Relaxed surfaces of SeBa2AgAs (P63/mmc)

Miller indices refer to the conventional cell with roughly a = 4.6 Å, c = 16.4 Å. A slab's termination, or an adsorbate's site, needn't be the most stable one. Unless it was free, the lattice is the bulk crystal's, which may come from another functional.

A (10-14) slab (8 Ag, 8 As, 16 Ba and 8 Se atoms), relaxed in r2SCAN+rVV10:
40
Lattice="4.6245 0 0 0 23.0638 0 0 0 26.3644" pbc="T T F"
As 0 1.056 8.166
Ba 2.312 3.416 8.333
Ba 0 20.759 8.594
Se 0 5.912 8.68
Ag 2.312 0.136 8.93
Ba 2.312 8.066 9.031
Ag 2.312 11.5 8.954
Se 0 17.53 9.114
Ba 0 14.434 9.545
As 0 10.958 9.699
As 2.312 21.309 10.947
Ba 2.312 17.962 11.255
Ba 0 0.867 11.447
Ag 0 8.942 11.534
Se 2.312 3.203 11.647
Se 2.312 14.669 11.745
Ba 0 5.443 11.915
Ag 0 20.44 11.972
Ba 2.312 11.446 12.306
As 2.312 8.051 12.418
As 0 18.604 13.946
Ba 0 15.209 14.058
Ag 2.312 6.216 14.392
Ba 2.312 21.213 14.449
Se 0 11.987 14.619
Se 0 0.389 14.717
Ag 2.312 17.714 14.831
Ba 2.312 2.724 14.918
Ba 0 8.694 15.109
As 0 5.346 15.417
As 2.312 15.697 16.666
Ba 2.312 12.222 16.82
Se 2.312 9.125 17.251
Ba 0 18.59 17.333
Ag 0 3.456 17.434
Ag 0 15.156 17.41
Se 2.312 20.744 17.685
Ba 2.312 5.897 17.771
Ba 0 0.175 18.031
As 2.312 2.536 18.199

A (11-28) slab (14 Ag, 14 As, 28 Ba and 14 Se atoms), relaxed in r2SCAN+rVV10:
70
Lattice="8.0098 0 0 0 24.8492 0 0 0 25.2933" pbc="T T F"
Ba 2.896 1.25 7.993
Ba 5.114 13.674 7.993
As 1.41 4.68 8.118
Se 3.835 10.782 8.074
As 6.6 17.104 8.118
Se 4.174 23.206 8.074
Ba 2.528 7.783 8.19
Ba 5.482 20.207 8.19
Ag 3.868 4.267 8.37
Ag 4.142 16.692 8.37
Ag 0.156 2.781 9.44
Ag 7.854 15.206 9.44
Ba 1.275 11.957 9.511
Ba 6.734 24.382 9.511
As 5.505 2.739 9.592
Ba 6.787 5.919 9.615
Se 7.998 8.958 9.608
As 2.504 15.164 9.592
Ba 1.223 18.343 9.615
Se 0.012 21.382 9.608
Ba 5.286 10.239 10.886
Ba 2.724 22.664 10.886
As 1.426 1.003 11.018
Se 3.997 7.246 10.992
As 6.584 13.427 11.018
Se 4.013 19.671 10.992
Ag 4.073 1.043 11.146
Ag 3.937 13.468 11.146
Ba 2.671 4.254 11.352
Ba 5.339 16.678 11.352
Ba 1.277 8.545 12.548
Ba 6.733 20.969 12.548
Se 0 5.54 12.647
As 2.565 11.752 12.647
Ag 7.886 11.752 12.647
Se 0 17.964 12.647
Ag 0.124 24.177 12.647
As 5.445 24.177 12.647
Ba 6.733 2.534 12.745
Ba 1.277 14.959 12.745
Ba 5.339 6.825 13.941
Ba 2.671 19.25 13.941
Ag 3.937 10.036 14.147
Ag 4.073 22.46 14.147
Se 4.013 3.833 14.301
As 6.584 10.076 14.275
Se 3.997 16.258 14.301
As 1.426 22.501 14.275
Ba 2.724 0.84 14.407
Ba 5.286 13.264 14.407
Se 0.012 2.121 15.685
Ba 1.223 5.161 15.678
As 2.504 8.34 15.702
Se 7.998 14.546 15.685
Ba 6.787 17.585 15.678
As 5.505 20.765 15.702
Ba 1.275 11.546 15.783
Ba 6.734 23.971 15.783
Ag 7.854 8.298 15.853
Ag 0.156 20.723 15.853
Ag 4.142 6.812 16.923
Ag 3.868 19.236 16.923
Ba 5.482 3.297 17.103
Ba 2.528 15.721 17.103
Se 4.174 0.298 17.219
As 6.6 6.4 17.176
Se 3.835 12.722 17.219
As 1.41 18.824 17.176
Ba 5.114 9.829 17.3
Ba 2.896 22.254 17.3

A (10-12) slab (6 Ag, 6 As, 12 Ba and 6 Se atoms), relaxed in r2SCAN+rVV10:
30
Lattice="4.6245 0 0 0 18.4246 0 0 0 27.087" pbc="T T F"
Ba 0 11.964 8.199
Ag 2.312 9.243 8.355
As 0 8.918 9.256
Ba 2.312 6.096 9.594
Se 0 3.947 9.819
Se 2.312 13.065 9.882
Ba 2.312 1.543 10.294
As 0 17.679 10.81
Ba 2.312 10.292 11.643
Ag 0 7.701 11.724
Ag 2.312 17.018 11.799
Ba 0 14.548 11.861
As 2.312 7.152 12.819
Ba 0 4.461 13.094
Se 2.312 2.248 13.543
Se 0 11.46 13.543
Ba 0 0.035 13.993
As 2.312 15.769 14.268
Ba 0 8.372 15.226
Ag 2.312 5.903 15.288
Ba 2.312 12.629 15.444
Ag 0 15.22 15.363
As 0 5.242 16.277
Ba 2.312 2.953 16.793
Se 2.312 9.855 17.205
Se 0 0.549 17.268
Ba 2.312 16.825 17.493
As 0 14.003 17.831
Ag 2.312 13.677 18.732
Ba 0 10.956 18.888

A (10-13) slab (16 Ag, 16 As, 32 Ba and 16 Se atoms), relaxed in r2SCAN+rVV10:
80
Lattice="9.249 0 0 2.3122 20.4857 0 0 0 28.7752" pbc="T T F"
Se 2.311 20.204 8.143
Ag 4.612 14.491 8.92
Ag 9.262 14.492 8.92
Ba 6.937 17.226 9.127
Ba 2.312 17.385 9.099
Ba 4.624 6.594 9.396
Ba 9.249 6.609 9.38
As 2.324 4.305 9.502
As 6.925 4.308 9.509
Se 2.311 9.071 9.516
Se 6.938 9.08 9.498
Ba 4.618 11.199 9.566
Ba 9.256 11.203 9.566
As 2.312 13.993 9.747
As 6.937 14.076 9.756
Ba 2.158 1.022 10.018
Ba 7.091 1.023 10.018
Ag 4.624 3.403 10.348
Ag 9.249 3.5 10.367
Se 4.706 18.107 11.093
Se 9.167 18.107 11.093
Ag 2.312 12.381 11.924
Ag 6.937 12.403 11.925
Ba 4.617 14.998 12.256
Ba 9.256 14.999 12.256
As 4.625 1.686 12.484
As 9.249 1.746 12.546
Se 4.622 6.765 12.733
Se 9.252 6.753 12.72
Ba 2.323 4.412 12.751
Ba 6.926 4.415 12.757
Ba 2.31 8.987 12.787
Ba 6.939 8.985 12.771
As 4.632 11.686 12.975
As 9.242 11.687 12.976
Ba 2.313 18.979 13.331
Ba 6.936 18.965 13.366
Ag 2.32 1.014 13.578
Ag 6.929 1.013 13.576
Se 2.312 15.816 14.373
Se 6.937 15.76 14.402
Ag 4.617 10.076 15.198
Ag 9.257 10.077 15.199
Ba 2.313 12.611 15.409
Ba 6.936 12.597 15.444
As 4.617 19.89 15.8
As 9.256 19.889 15.799
Ba 4.627 2.103 15.989
Ba 9.246 2.105 16.004
Se 2.315 4.325 16.042
Ba 4.614 6.678 16.025
Ba 9.26 6.675 16.018
Se 6.934 4.337 16.055
As 6.937 9.344 16.229
As 2.312 9.404 16.291
Ba 4.632 16.578 16.519
Ba 9.242 16.577 16.519
Ag 2.312 19.173 16.85
Ag 6.937 19.195 16.851
Se 4.543 13.469 17.682
Se 9.33 13.469 17.682
Ag 6.936 7.591 18.408
Ag 2.312 7.688 18.428
Ba 4.779 10.068 18.757
Ba 9.095 10.067 18.757
As 2.312 17.5 19.02
As 6.937 17.583 19.028
Ba 4.631 20.376 19.209
Ba 9.242 20.373 19.209
Se 4.625 2.019 19.259
Se 9.248 2.01 19.277
As 4.613 6.786 19.273
As 9.261 6.782 19.266
Ba 2.313 4.497 19.379
Ba 6.937 4.481 19.395
Ba 2.312 14.35 19.649
Ba 6.937 14.19 19.677
Ag 4.637 17.085 19.855
Ag 9.236 17.083 19.855
Se 6.938 11.372 20.632
